Relaxed structures from a DFT study of a free-standing 1.77 nm thick (001) film of NbAs (I41md); 12 atomic layers, unlike faces with the top one Nb-terminated, with 8.3 F atoms/nm² adsorbed in an ordered layer on the top face

They can include metastable forms, forms that only their symmetry keeps from distorting, and reference structures, such as a clean host or a free molecule. Many lattices were held, and may come from another functional.

A film (6 As, 1 F and 6 Nb atoms), relaxed in PBEsol:
13
Lattice="3.4692 0 0 0 3.4692 0 0 0 30.7" pbc="T T F"
As 1.75 0.005 7.536
Nb 0.016 1.74 8.495
As 1.754 1.739 10.453
Nb 0.021 0.004 11.411
As 0.037 1.738 13.363
Nb 1.773 0.003 14.309
As 0.043 0 16.261
Nb 1.778 1.735 17.205
As 1.794 3.469 19.158
Nb 0.06 1.734 20.11
As 1.796 1.729 22.048
Nb 0.061 3.462 23.048
F 0.059 1.728 24.422

A film (6 As, 1 F and 6 Nb atoms), relaxed in PBEsol:
13
Lattice="3.4692 0 0 0 3.4692 0 0 0 30.7" pbc="T T F"
As 1.741 0.003 7.618
Nb 0.007 1.738 8.568
As 1.741 1.737 10.525
Nb 0.006 0.002 11.477
As 0.002 1.736 13.427
Nb 1.736 0.002 14.367
As 0.001 0 16.322
Nb 1.735 1.734 17.26
As 1.733 0 19.219
Nb 3.467 1.734 20.156
As 1.734 1.733 22.126
Nb 3.467 3.467 23.05
F 3.401 3.465 24.938

A film (6 As, 1 F and 6 Nb atoms), relaxed in PBEsol:
13
Lattice="3.4692 0 0 0 3.4692 0 0 0 30.7" pbc="T T F"
As 1.736 0.039 7.564
Nb 0.001 1.774 8.515
As 1.736 1.774 10.472
Nb 0.001 0.039 11.423
As 0.001 1.774 13.373
Nb 1.736 0.039 14.313
As 0.001 0.039 16.265
Nb 1.736 1.774 17.202
As 1.736 0.039 19.153
Nb 0.001 1.774 20.102
As 1.736 1.774 22.032
Nb 0.001 0.039 23.017
F 1.736 0.039 24.42

A film (6 As, 1 F and 6 Nb atoms), relaxed in PBEsol:
13
Lattice="3.4692 0 0 0 3.4692 0 0 0 30.7" pbc="T T F"
As 1.755 0.05 7.557
Nb 0.021 1.785 8.511
As 1.756 1.785 10.469
Nb 0.022 0.05 11.422
As 0.025 1.785 13.372
Nb 1.76 0.05 14.312
As 0.025 0.05 16.264
Nb 1.76 1.785 17.203
As 1.765 0.05 19.16
Nb 0.029 1.785 20.106
As 1.765 1.785 22.062
Nb 0.056 0.05 22.988
F 0.781 0.05 24.758

A film (6 As, 1 F and 6 Nb atoms), relaxed in r2SCAN:
13
Lattice="3.4692 0 0 0 3.4692 0 0 0 30.7" pbc="T T F"
As 1.705 0.05 7.402
Nb 3.439 1.785 8.399
As 1.7 1.785 10.379
Nb 3.434 0.05 11.367
As 3.417 1.785 13.342
Nb 1.681 0.05 14.317
As 3.413 0.05 16.293
Nb 1.678 1.785 17.264
As 1.679 0.05 19.24
Nb 3.414 1.785 20.223
As 1.679 1.785 22.175
Nb 3.414 0.05 23.184
F 1.681 0.05 24.598
